Relaxed structures from a DFT study of AlMe2Cl adsorbed on bare Nb(110)

They can include metastable forms and reference structures, such as a clean host or a free molecule. Learned potentials proposed many of the starting structures, and made any amorphous part.

A slab (AlC2ClH6Nb64), relaxed in r2SCAN+rVV10 with the first 32 atoms held:
74
Lattice="11.4108 0 0 -3.8036 10.7582 0 0 0 28" pbc="T T F"
Nb 0.951 1.345 5
Nb 3.804 1.345 5
Nb 6.656 1.345 5
Nb 9.509 1.345 5
Nb 0 4.034 5
Nb 2.853 4.034 5
Nb 5.705 4.034 5
Nb 8.558 4.034 5
Nb -0.951 6.724 5
Nb 1.902 6.724 5
Nb 4.755 6.724 5
Nb 7.607 6.724 5
Nb -1.902 9.413 5
Nb 0.951 9.413 5
Nb 3.804 9.413 5
Nb 6.656 9.413 5
Nb 0 0 7.329
Nb 2.853 0 7.329
Nb 5.705 0 7.329
Nb 8.558 0 7.329
Nb -0.951 2.689 7.329
Nb 1.902 2.689 7.329
Nb 4.755 2.689 7.329
Nb 7.607 2.689 7.329
Nb -1.902 5.379 7.329
Nb 0.951 5.379 7.329
Nb 3.804 5.379 7.329
Nb 6.656 5.379 7.329
Nb -2.853 8.069 7.329
Nb 0 8.069 7.329
Nb 2.853 8.069 7.329
Nb 5.705 8.069 7.329
Nb 5.713 4.039 9.621
Nb 8.556 4.034 9.641
Nb -0.949 6.731 9.636
Nb 4.762 6.723 9.649
Nb 7.618 6.722 9.634
Nb 6.653 9.422 9.649
Nb 0.955 1.345 9.693
Nb 3.817 1.337 9.683
Nb 6.653 1.348 9.667
Nb 9.508 1.347 9.66
Nb 0.002 4.033 9.656
Nb 2.85 4.028 9.66
Nb 1.904 6.735 9.669
Nb -1.904 9.428 9.686
Nb 0.941 9.432 9.704
Nb 3.808 9.409 9.694
Nb -0.023 8.104 11.839
Nb 8.559 8.056 11.848
Nb 11.352 0.034 11.888
Nb 1.86 2.737 11.905
Nb 4.755 2.688 11.865
Nb 7.569 2.7 11.895
Nb 10.409 2.731 11.906
Nb 6.678 5.35 11.879
Nb -1.904 5.385 11.881
Nb 0.949 5.391 11.89
Nb 3.795 5.4 11.889
Nb 2.953 7.985 11.913
Nb 5.767 8.033 11.903
Nb 4.826 10.737 11.894
Nb 2.858 0.049 12.124
Nb 5.728 0.029 12.067
H 2.829 9.884 13.842
Al 4.548 1.136 14.341
C 2.144 10.417 14.565
Cl -1.215 10.602 14.601
H 1.643 9.608 15.105
H 6.663 0.14 15.241
C 4.505 2.424 15.813
H 3.619 3.06 15.766
H 5.381 3.076 15.797
H 4.49 1.899 16.774

A slab (AlC2ClH6Nb64), relaxed in r2SCAN+rVV10 with the first 32 atoms held:
74
Lattice="11.4108 0 0 -3.8036 10.7582 0 0 0 28" pbc="T T F"
Nb 0.951 1.345 5
Nb 3.804 1.345 5
Nb 6.656 1.345 5
Nb 9.509 1.345 5
Nb 0 4.034 5
Nb 2.853 4.034 5
Nb 5.705 4.034 5
Nb 8.558 4.034 5
Nb -0.951 6.724 5
Nb 1.902 6.724 5
Nb 4.755 6.724 5
Nb 7.607 6.724 5
Nb -1.902 9.413 5
Nb 0.951 9.413 5
Nb 3.804 9.413 5
Nb 6.656 9.413 5
Nb 0 0 7.329
Nb 2.853 0 7.329
Nb 5.705 0 7.329
Nb 8.558 0 7.329
Nb -0.951 2.689 7.329
Nb 1.902 2.689 7.329
Nb 4.755 2.689 7.329
Nb 7.607 2.689 7.329
Nb -1.902 5.379 7.329
Nb 0.951 5.379 7.329
Nb 3.804 5.379 7.329
Nb 6.656 5.379 7.329
Nb -2.853 8.069 7.329
Nb 0 8.069 7.329
Nb 2.853 8.069 7.329
Nb 5.705 8.069 7.329
Nb 9.501 1.346 9.649
Nb 0.944 1.36 9.627
Nb -0.005 4.027 9.639
Nb 8.564 4.029 9.646
Nb 7.614 6.73 9.626
Nb -1.912 9.425 9.637
Nb 3.81 9.43 9.637
Nb 6.649 9.414 9.633
Nb 6.649 1.348 9.679
Nb 3.806 1.353 9.686
Nb 2.875 4.029 9.705
Nb 5.721 4.023 9.682
Nb -0.942 6.731 9.667
Nb 1.907 6.716 9.717
Nb 4.754 6.71 9.682
Nb 0.955 9.408 9.664
Nb 2.813 0.015 11.833
Nb 1.878 2.706 11.847
Nb 11.405 0.005 11.878
Nb -0.94 2.69 11.901
Nb 7.661 2.678 11.919
Nb -1.885 5.374 11.896
Nb 6.694 5.36 11.872
Nb -0.079 8.117 11.898
Nb 5.711 8.069 11.875
Nb 8.526 8.087 11.879
Nb 1.935 10.725 11.871
Nb 4.79 10.727 11.902
Nb 3.882 5.334 11.997
Nb 0.874 5.353 11.962
Nb 2.883 8.15 11.95
Nb 4.809 2.699 12.172
Cl 2.237 6.497 13.782
H 4.427 1.555 14.066
Al 5.819 4.164 14.22
C 4.824 2.417 14.652
H 5.572 1.961 15.31
H 3.977 2.734 15.269
H 6.841 5.917 15.809
C 6.301 4.978 15.935
H 6.93 4.301 16.52
H 5.4 5.182 16.521

A slab (AlC2ClH6Nb64), relaxed in r2SCAN+rVV10 with the first 32 atoms held:
74
Lattice="11.4108 0 0 -3.8036 10.7582 0 0 0 28" pbc="T T F"
Nb 0.951 1.345 5
Nb 3.804 1.345 5
Nb 6.656 1.345 5
Nb 9.509 1.345 5
Nb 0 4.034 5
Nb 2.853 4.034 5
Nb 5.705 4.034 5
Nb 8.558 4.034 5
Nb -0.951 6.724 5
Nb 1.902 6.724 5
Nb 4.755 6.724 5
Nb 7.607 6.724 5
Nb -1.902 9.413 5
Nb 0.951 9.413 5
Nb 3.804 9.413 5
Nb 6.656 9.413 5
Nb 0 0 7.329
Nb 2.853 0 7.329
Nb 5.705 0 7.329
Nb 8.558 0 7.329
Nb -0.951 2.689 7.329
Nb 1.902 2.689 7.329
Nb 4.755 2.689 7.329
Nb 7.607 2.689 7.329
Nb -1.902 5.379 7.329
Nb 0.951 5.379 7.329
Nb 3.804 5.379 7.329
Nb 6.656 5.379 7.329
Nb -2.853 8.069 7.329
Nb 0 8.069 7.329
Nb 2.853 8.069 7.329
Nb 5.705 8.069 7.329
Nb 0.957 1.335 9.634
Nb 3.803 1.347 9.642
Nb 9.5 1.345 9.649
Nb 0.004 4.028 9.649
Nb 2.851 4.026 9.622
Nb -1.908 9.409 9.636
Nb 6.654 1.345 9.66
Nb 5.701 4.036 9.667
Nb 8.564 4.031 9.694
Nb -0.961 6.718 9.669
Nb 1.907 6.729 9.66
Nb 4.766 6.714 9.683
Nb 7.586 6.727 9.703
Nb 0.953 9.411 9.657
Nb 3.805 9.41 9.693
Nb 6.642 9.41 9.686
Nb 0.012 0.003 11.848
Nb 8.516 8.079 11.839
Nb 2.845 0 11.881
Nb 5.649 0.035 11.907
Nb 8.506 0.044 11.887
Nb -0.897 2.643 11.902
Nb 7.651 2.628 11.895
Nb 1.938 2.678 11.879
Nb 4.731 2.721 11.896
Nb -1.789 5.312 11.914
Nb 0.928 5.381 11.889
Nb 3.807 5.379 11.865
Nb -0.011 8.066 11.89
Nb 2.793 8.092 11.905
Nb 6.638 5.348 12.062
Nb 5.66 8.046 12.126
H 7.795 4.789 13.836
Al 5.207 6.082 14.339
C 7.072 5.265 14.561
Cl 5.767 8.365 14.601
H 7.671 6.011 15.09
H 6.862 4.435 15.244
H 3.683 4.642 15.812
C 3.987 5.691 15.819
H 3.081 6.298 15.767
H 4.475 5.898 16.776

A slab (AlC2ClH6Nb64), relaxed in r2SCAN+rVV10 with the first 32 atoms held:
74
Lattice="11.4108 0 0 -3.8036 10.7582 0 0 0 28" pbc="T T F"
Nb 0.951 1.345 5
Nb 3.804 1.345 5
Nb 6.656 1.345 5
Nb 9.509 1.345 5
Nb 0 4.034 5
Nb 2.853 4.034 5
Nb 5.705 4.034 5
Nb 8.558 4.034 5
Nb -0.951 6.724 5
Nb 1.902 6.724 5
Nb 4.755 6.724 5
Nb 7.607 6.724 5
Nb -1.902 9.413 5
Nb 0.951 9.413 5
Nb 3.804 9.413 5
Nb 6.656 9.413 5
Nb 0 0 7.329
Nb 2.853 0 7.329
Nb 5.705 0 7.329
Nb 8.558 0 7.329
Nb -0.951 2.689 7.329
Nb 1.902 2.689 7.329
Nb 4.755 2.689 7.329
Nb 7.607 2.689 7.329
Nb -1.902 5.379 7.329
Nb 0.951 5.379 7.329
Nb 3.804 5.379 7.329
Nb 6.656 5.379 7.329
Nb -2.853 8.069 7.329
Nb 0 8.069 7.329
Nb 2.853 8.069 7.329
Nb 5.705 8.069 7.329
Nb 0.011 4.044 9.59
Nb 2.841 4.039 9.64
Nb 8.551 4.046 9.64
Nb -0.93 6.707 9.638
Nb 1.914 6.73 9.617
Nb 4.752 6.721 9.646
Nb 0.948 9.397 9.623
Nb 0.967 1.347 9.654
Nb 9.496 1.338 9.69
Nb 3.792 1.351 9.682
Nb 6.637 1.363 9.708
Nb 5.686 4.035 9.676
Nb 7.606 6.718 9.664
Nb -1.889 9.399 9.667
Nb 3.799 9.433 9.696
Nb 6.668 9.399 9.715
Nb -0.958 2.751 11.807
Nb 1.863 2.67 11.942
Nb 4.611 2.774 11.901
Nb -1.874 5.344 11.907
Nb 0.961 5.369 11.88
Nb 3.776 5.408 11.889
Nb 6.626 5.394 11.895
Nb -2.721 7.951 11.875
Nb 0.081 8.034 11.894
Nb 2.84 8.082 11.874
Nb 5.736 8.056 11.948
Nb -0.941 10.726 11.906
Nb 1.859 10.757 11.931
Nb 7.609 2.696 11.998
Nb -3.747 10.736 11.986
Nb 8.48 0.058 12.055
H 7.031 9.188 13.376
H 5.151 9.436 13.586
C 6.839 1.12 13.682
C 6.206 9.932 13.764
H 5.775 0.829 13.937
Al 10.159 1.317 14.03
H 6.854 2.172 14.067
H 7.421 0.58 14.443
H 6.294 9.769 14.844
Cl 9.811 1.59 16.103

A slab (AlC2ClH6Nb64), relaxed in r2SCAN+rVV10 with the first 32 atoms held:
74
Lattice="11.4108 0 0 -3.8036 10.7582 0 0 0 28" pbc="T T F"
Nb 0.951 1.345 5
Nb 3.804 1.345 5
Nb 6.656 1.345 5
Nb 9.509 1.345 5
Nb 0 4.034 5
Nb 2.853 4.034 5
Nb 5.705 4.034 5
Nb 8.558 4.034 5
Nb -0.951 6.724 5
Nb 1.902 6.724 5
Nb 4.755 6.724 5
Nb 7.607 6.724 5
Nb -1.902 9.413 5
Nb 0.951 9.413 5
Nb 3.804 9.413 5
Nb 6.656 9.413 5
Nb 0 0 7.329
Nb 2.853 0 7.329
Nb 5.705 0 7.329
Nb 8.558 0 7.329
Nb -0.951 2.689 7.329
Nb 1.902 2.689 7.329
Nb 4.755 2.689 7.329
Nb 7.607 2.689 7.329
Nb -1.902 5.379 7.329
Nb 0.951 5.379 7.329
Nb 3.804 5.379 7.329
Nb 6.656 5.379 7.329
Nb -2.853 8.069 7.329
Nb 0 8.069 7.329
Nb 2.853 8.069 7.329
Nb 5.705 8.069 7.329
Nb 3.775 1.339 9.648
Nb -0.016 4.051 9.625
Nb 2.823 4.06 9.637
Nb 5.699 4.061 9.648
Nb -0.953 6.723 9.623
Nb 1.89 6.724 9.617
Nb 7.618 6.715 9.65
Nb 0.947 1.349 9.668
Nb 6.66 1.339 9.711
Nb 9.523 1.343 9.685
Nb 8.55 4.028 9.664
Nb 4.766 6.721 9.675
Nb -1.881 9.405 9.653
Nb 0.972 9.413 9.651
Nb 3.831 9.399 9.697
Nb 6.673 9.401 9.682
Nb 4.645 2.76 11.817
Nb 5.699 0.025 11.9
Nb -0.944 2.69 11.943
Nb 1.838 2.728 11.914
Nb 0.92 5.395 11.875
Nb 3.749 5.43 11.901
Nb 6.646 5.361 11.944
Nb 9.496 5.379 11.864
Nb -2.796 8.016 11.901
Nb 2.837 8.014 11.944
Nb 0.025 8.07 11.873
Nb -3.68 10.694 11.856
Nb 2.913 0.034 11.958
Nb 8.635 0.067 12.037
Nb 7.578 2.685 12.007
Nb 5.793 8 11.954
C 9.1 1.807 13.719
Cl 4.191 9.076 13.812
Al 5.577 1.871 14.11
H 10.037 2.275 14.109
H 8.294 2.429 14.18
H 9.06 0.859 14.283
C 5.874 1.563 16.016
H 6.339 0.587 16.182
H 6.523 2.325 16.457
H 4.929 1.573 16.564

A slab (AlC2ClH6Nb64), relaxed in r2SCAN+rVV10 with the first 32 atoms held:
74
Lattice="11.4108 0 0 -3.8036 10.7582 0 0 0 28" pbc="T T F"
Nb 0.951 1.345 5
Nb 3.804 1.345 5
Nb 6.656 1.345 5
Nb 9.509 1.345 5
Nb 0 4.034 5
Nb 2.853 4.034 5
Nb 5.705 4.034 5
Nb 8.558 4.034 5
Nb -0.951 6.724 5
Nb 1.902 6.724 5
Nb 4.755 6.724 5
Nb 7.607 6.724 5
Nb -1.902 9.413 5
Nb 0.951 9.413 5
Nb 3.804 9.413 5
Nb 6.656 9.413 5
Nb 0 0 7.329
Nb 2.853 0 7.329
Nb 5.705 0 7.329
Nb 8.558 0 7.329
Nb -0.951 2.689 7.329
Nb 1.902 2.689 7.329
Nb 4.755 2.689 7.329
Nb 7.607 2.689 7.329
Nb -1.902 5.379 7.329
Nb 0.951 5.379 7.329
Nb 3.804 5.379 7.329
Nb 6.656 5.379 7.329
Nb -2.853 8.069 7.329
Nb 0 8.069 7.329
Nb 2.853 8.069 7.329
Nb 5.705 8.069 7.329
Nb -0.965 6.732 9.637
Nb 7.614 6.736 9.602
Nb -1.91 9.4 9.61
Nb 6.666 9.407 9.631
Nb 3.8 1.335 9.657
Nb 6.675 1.342 9.675
Nb 9.521 1.345 9.66
Nb 0.958 1.361 9.658
Nb -0.011 4.048 9.676
Nb 5.699 4.038 9.697
Nb 8.544 4.032 9.668
Nb 2.85 4.05 9.73
Nb 1.894 6.74 9.675
Nb 4.756 6.709 9.664
Nb 0.964 9.404 9.655
Nb 3.825 9.402 9.657
Nb -0.989 10.709 11.83
Nb 0.026 0.015 11.889
Nb 7.679 2.644 11.936
Nb 10.43 2.713 11.869
Nb 9.46 5.426 11.888
Nb 0.863 5.478 11.923
Nb 6.707 5.457 11.928
Nb 5.724 8.037 11.865
Nb -0.042 8.119 11.946
Nb 2.854 8.053 11.885
Nb 8.54 8.085 11.892
Nb 1.938 10.722 11.904
Nb 4.844 10.738 11.896
Nb 4.766 2.6 11.975
Nb 1.979 2.708 12.004
Nb 3.754 5.397 12.031
C 2.15 4.517 13.692
Cl 5.622 4.143 13.784
Al 3.991 0.866 14.057
H 2.073 3.493 14.135
H 1.271 5.054 14.117
H 3.005 4.948 14.245
C 4.025 1.048 16.003
H 3.993 2.1 16.3
H 4.936 0.612 16.421
H 3.17 0.545 16.461

A slab (Nb64), relaxed in r2SCAN+rVV10 with the first 32 atoms held:
64
Lattice="11.4108 0 0 -3.8036 10.7582 0 0 0 24" pbc="T T F"
Nb 0.951 1.345 5
Nb 3.804 1.345 5
Nb 6.656 1.345 5
Nb 9.509 1.345 5
Nb 0 4.034 5
Nb 2.853 4.034 5
Nb 5.705 4.034 5
Nb 8.558 4.034 5
Nb -0.951 6.724 5
Nb 1.902 6.724 5
Nb 4.755 6.724 5
Nb 7.607 6.724 5
Nb -1.902 9.413 5
Nb 0.951 9.413 5
Nb 3.804 9.413 5
Nb 6.656 9.413 5
Nb 0 0 7.329
Nb 2.853 0 7.329
Nb 5.705 0 7.329
Nb 8.558 0 7.329
Nb -0.951 2.689 7.329
Nb 1.902 2.689 7.329
Nb 4.755 2.689 7.329
Nb 7.607 2.689 7.329
Nb -1.902 5.379 7.329
Nb 0.951 5.379 7.329
Nb 3.804 5.379 7.329
Nb 6.656 5.379 7.329
Nb -2.853 8.069 7.329
Nb 0 8.069 7.329
Nb 2.853 8.069 7.329
Nb 5.705 8.069 7.329
Nb 0.949 1.346 9.663
Nb 3.804 1.345 9.664
Nb 6.656 1.345 9.663
Nb 9.508 1.345 9.661
Nb -0.001 4.035 9.662
Nb 2.852 4.035 9.662
Nb 5.706 4.034 9.663
Nb 8.557 4.035 9.662
Nb -0.952 6.724 9.663
Nb 1.903 6.723 9.663
Nb 4.756 6.723 9.662
Nb 7.608 6.723 9.662
Nb -1.902 9.414 9.664
Nb 0.951 9.413 9.665
Nb 3.806 9.412 9.663
Nb 6.656 9.414 9.662
Nb 2.853 0.001 11.895
Nb 5.704 0.001 11.896
Nb 8.562 -0.001 11.896
Nb 11.404 0.004 11.896
Nb -0.95 2.69 11.896
Nb 1.898 2.692 11.896
Nb 4.757 2.69 11.897
Nb 7.604 2.693 11.897
Nb 0.952 5.378 11.896
Nb 3.802 5.38 11.896
Nb 6.659 5.377 11.897
Nb 9.506 5.38 11.898
Nb -2.851 8.067 11.897
Nb -0.004 8.069 11.897
Nb 2.856 8.066 11.895
Nb 5.704 8.069 11.896

A slab (AlC2ClH6Nb64), relaxed in rev-vdW-DF2 with the first 32 atoms held:
74
Lattice="11.4062 0 0 -3.8021 10.7539 0 0 0 27.9888" pbc="T T F"
Nb 0.951 1.345 4.998
Nb 3.803 1.345 4.998
Nb 6.653 1.345 4.998
Nb 9.505 1.345 4.998
Nb 0 4.032 4.998
Nb 2.852 4.032 4.998
Nb 5.703 4.032 4.998
Nb 8.555 4.032 4.998
Nb -0.951 6.721 4.998
Nb 1.901 6.721 4.998
Nb 4.753 6.721 4.998
Nb 7.604 6.721 4.998
Nb -1.901 9.409 4.998
Nb 0.951 9.409 4.998
Nb 3.803 9.409 4.998
Nb 6.653 9.409 4.998
Nb 0 0 7.326
Nb 2.852 0 7.326
Nb 5.703 0 7.326
Nb 8.555 0 7.326
Nb -0.951 2.688 7.326
Nb 1.901 2.688 7.326
Nb 4.753 2.688 7.326
Nb 7.604 2.688 7.326
Nb -1.901 5.377 7.326
Nb 0.951 5.377 7.326
Nb 3.803 5.377 7.326
Nb 6.653 5.377 7.326
Nb -2.852 8.066 7.326
Nb 0 8.066 7.326
Nb 2.852 8.066 7.326
Nb 5.703 8.066 7.326
Nb 5.71 4.038 9.629
Nb 8.553 4.03 9.65
Nb -0.947 6.728 9.644
Nb 7.612 6.722 9.643
Nb 0.96 1.339 9.695
Nb 3.816 1.335 9.686
Nb 6.648 1.344 9.674
Nb 9.507 1.343 9.666
Nb 0.002 4.028 9.663
Nb 2.849 4.024 9.663
Nb 1.902 6.731 9.669
Nb 4.755 6.724 9.656
Nb -1.899 9.422 9.683
Nb 0.94 9.429 9.703
Nb 3.799 9.409 9.694
Nb 6.649 9.419 9.656
Nb 11.364 0.023 11.898
Nb 1.866 2.728 11.913
Nb 4.748 2.688 11.871
Nb 7.57 2.691 11.895
Nb 10.419 2.717 11.909
Nb 0.95 5.384 11.893
Nb 3.796 5.391 11.893
Nb 6.666 5.354 11.882
Nb 9.499 5.383 11.883
Nb 2.929 7.996 11.912
Nb 5.745 8.041 11.906
Nb -2.846 8.059 11.856
Nb -0.01 8.092 11.854
Nb 4.808 10.735 11.896
Nb 2.855 0.03 12.117
Nb 5.71 0.024 12.084
H 2.798 9.894 13.887
Al 4.51 1.172 14.346
C 2.122 10.458 14.603
Cl -1.264 10.63 14.606
H 1.614 9.663 15.173
H 6.648 0.21 15.265
H 3.572 3.132 15.743
C 4.461 2.489 15.809
H 5.349 3.138 15.784
H 4.439 1.971 16.782

A slab (AlC2ClH6Nb64), relaxed in vdW-DF2 with the first 32 atoms held:
74
Lattice="11.7131 0 0 -3.9044 11.0433 0 0 0 28.742" pbc="T T F"
Nb 0.976 1.381 5.133
Nb 3.905 1.381 5.133
Nb 6.832 1.381 5.133
Nb 9.761 1.381 5.133
Nb 0 4.141 5.133
Nb 2.929 4.141 5.133
Nb 5.856 4.141 5.133
Nb 8.785 4.141 5.133
Nb -0.976 6.902 5.133
Nb 1.952 6.902 5.133
Nb 4.881 6.902 5.133
Nb 7.809 6.902 5.133
Nb -1.952 9.662 5.133
Nb 0.976 9.662 5.133
Nb 3.905 9.662 5.133
Nb 6.832 9.662 5.133
Nb 0 0 7.523
Nb 2.929 0 7.523
Nb 5.856 0 7.523
Nb 8.785 0 7.523
Nb -0.976 2.76 7.523
Nb 1.952 2.76 7.523
Nb 4.881 2.76 7.523
Nb 7.809 2.76 7.523
Nb -1.952 5.521 7.523
Nb 0.976 5.521 7.523
Nb 3.905 5.521 7.523
Nb 6.832 5.521 7.523
Nb -2.929 8.283 7.523
Nb 0 8.283 7.523
Nb 2.929 8.283 7.523
Nb 5.856 8.283 7.523
Nb 3.914 1.372 9.945
Nb 6.822 1.382 9.929
Nb 9.763 1.379 9.924
Nb 0.001 4.138 9.919
Nb 2.926 4.133 9.917
Nb 5.863 4.142 9.888
Nb 8.782 4.142 9.906
Nb -0.975 6.908 9.9
Nb 1.954 6.909 9.926
Nb 4.883 6.903 9.911
Nb 7.816 6.903 9.9
Nb -1.947 9.676 9.943
Nb 3.902 9.662 9.945
Nb 6.829 9.67 9.91
Nb 0.984 1.375 9.95
Nb 0.964 9.687 9.955
Nb 11.665 0.018 12.198
Nb 4.88 2.743 12.199
Nb 1.908 2.805 12.206
Nb 7.777 2.767 12.202
Nb 10.699 2.792 12.218
Nb 0.977 5.521 12.203
Nb 3.902 5.529 12.197
Nb 6.845 5.497 12.188
Nb 9.751 5.53 12.193
Nb 3.007 8.211 12.207
Nb -2.918 8.277 12.164
Nb -0.013 8.312 12.158
Nb 5.888 8.264 12.214
Nb 4.938 11.025 12.2
Nb 5.839 0.04 12.349
Nb 2.94 0.026 12.464
H 2.738 10.165 14.417
Al 4.731 1.173 14.781
Cl -1.265 11.018 15.028
C 2.19 10.758 15.179
H 6.882 0.196 15.769
H 1.685 10.01 15.8
H 3.757 3.288 15.951
C 4.615 2.633 16.119
H 5.517 3.253 16.109
H 4.516 2.2 17.121

A slab (AlC2ClH6Nb64), relaxed in rev-vdW-DF2 with the first 32 atoms held:
74
Lattice="11.4062 0 0 -3.8021 10.7539 0 0 0 27.9888" pbc="T T F"
Nb 0.951 1.345 4.998
Nb 3.803 1.345 4.998
Nb 6.653 1.345 4.998
Nb 9.505 1.345 4.998
Nb 0 4.032 4.998
Nb 2.852 4.032 4.998
Nb 5.703 4.032 4.998
Nb 8.555 4.032 4.998
Nb -0.951 6.721 4.998
Nb 1.901 6.721 4.998
Nb 4.753 6.721 4.998
Nb 7.604 6.721 4.998
Nb -1.901 9.409 4.998
Nb 0.951 9.409 4.998
Nb 3.803 9.409 4.998
Nb 6.653 9.409 4.998
Nb 0 0 7.326
Nb 2.852 0 7.326
Nb 5.703 0 7.326
Nb 8.555 0 7.326
Nb -0.951 2.688 7.326
Nb 1.901 2.688 7.326
Nb 4.753 2.688 7.326
Nb 7.604 2.688 7.326
Nb -1.901 5.377 7.326
Nb 0.951 5.377 7.326
Nb 3.803 5.377 7.326
Nb 6.653 5.377 7.326
Nb -2.852 8.066 7.326
Nb 0 8.066 7.326
Nb 2.852 8.066 7.326
Nb 5.703 8.066 7.326
Nb -0.963 6.729 9.642
Nb 7.611 6.734 9.61
Nb -1.906 9.398 9.619
Nb 6.661 9.405 9.638
Nb 3.798 1.333 9.663
Nb 6.668 1.341 9.68
Nb 9.517 1.344 9.665
Nb 0.963 1.359 9.662
Nb -0.009 4.041 9.678
Nb 2.849 4.048 9.73
Nb 5.696 4.038 9.701
Nb 8.542 4.03 9.672
Nb 1.895 6.735 9.677
Nb 4.754 6.707 9.669
Nb 0.966 9.4 9.66
Nb 3.819 9.401 9.663
Nb -0.98 10.702 11.844
Nb 0.029 0.016 11.889
Nb 7.685 2.637 11.929
Nb 10.436 2.708 11.878
Nb 6.703 5.447 11.934
Nb 9.455 5.419 11.894
Nb 0.859 5.466 11.92
Nb 5.717 8.033 11.87
Nb -0.037 8.105 11.937
Nb 2.85 8.053 11.896
Nb 8.535 8.082 11.893
Nb 1.932 10.723 11.921
Nb 4.826 10.733 11.898
Nb 4.772 2.62 11.977
Nb 1.985 2.707 12.011
Nb 3.749 5.394 12.037
C 2.123 4.519 13.698
Cl 5.557 4.199 13.806
Al 3.976 0.945 14.066
H 2.045 3.483 14.136
H 1.233 5.057 14.121
H 2.982 4.956 14.259
C 3.968 1.098 16.027
H 4.102 2.146 16.34
H 3.018 0.735 16.447
H 4.785 0.506 16.471

A slab (AlC2ClH6Nb64), relaxed in vdW-DF2 with the first 32 atoms held:
74
Lattice="11.7131 0 0 -3.9044 11.0433 0 0 0 28.742" pbc="T T F"
Nb 0.976 1.381 5.133
Nb 3.905 1.381 5.133
Nb 6.832 1.381 5.133
Nb 9.761 1.381 5.133
Nb 0 4.141 5.133
Nb 2.929 4.141 5.133
Nb 5.856 4.141 5.133
Nb 8.785 4.141 5.133
Nb -0.976 6.902 5.133
Nb 1.952 6.902 5.133
Nb 4.881 6.902 5.133
Nb 7.809 6.902 5.133
Nb -1.952 9.662 5.133
Nb 0.976 9.662 5.133
Nb 3.905 9.662 5.133
Nb 6.832 9.662 5.133
Nb 0 0 7.523
Nb 2.929 0 7.523
Nb 5.856 0 7.523
Nb 8.785 0 7.523
Nb -0.976 2.76 7.523
Nb 1.952 2.76 7.523
Nb 4.881 2.76 7.523
Nb 7.809 2.76 7.523
Nb -1.952 5.521 7.523
Nb 0.976 5.521 7.523
Nb 3.905 5.521 7.523
Nb 6.832 5.521 7.523
Nb -2.929 8.283 7.523
Nb 0 8.283 7.523
Nb 2.929 8.283 7.523
Nb 5.856 8.283 7.523
Nb 0.992 1.392 9.917
Nb 3.899 1.372 9.925
Nb 6.847 1.379 9.934
Nb 9.775 1.377 9.916
Nb 8.77 4.139 9.927
Nb -0.008 4.15 9.932
Nb -0.989 6.909 9.895
Nb 1.943 6.915 9.93
Nb 4.881 6.885 9.925
Nb 7.814 6.914 9.868
Nb -1.956 9.654 9.878
Nb 0.985 9.657 9.915
Nb 3.919 9.652 9.917
Nb 6.842 9.653 9.893
Nb 5.847 4.147 9.965
Nb 2.928 4.153 9.992
Nb 0.032 0.006 12.187
Nb 7.906 2.694 12.223
Nb 10.713 2.775 12.18
Nb 0.89 5.61 12.226
Nb 9.714 5.561 12.194
Nb 5.872 8.242 12.177
Nb -0.036 8.32 12.239
Nb 2.924 8.265 12.199
Nb 8.768 8.293 12.194
Nb -1.008 11.019 12.185
Nb 1.98 11.012 12.226
Nb 4.949 11.021 12.201
Nb 4.886 2.67 12.315
Nb 2.027 2.77 12.307
Nb 3.829 5.554 12.342
Nb 6.866 5.592 12.25
C 2.152 4.646 14.113
Cl 5.702 4.318 14.21
Al 4.242 0.844 14.44
H 2.076 3.615 14.517
H 1.279 5.175 14.541
H 3.019 5.071 14.642
C 4.2 0.996 16.416
H 4.241 2.046 16.726
H 3.286 0.558 16.826
H 5.054 0.481 16.866
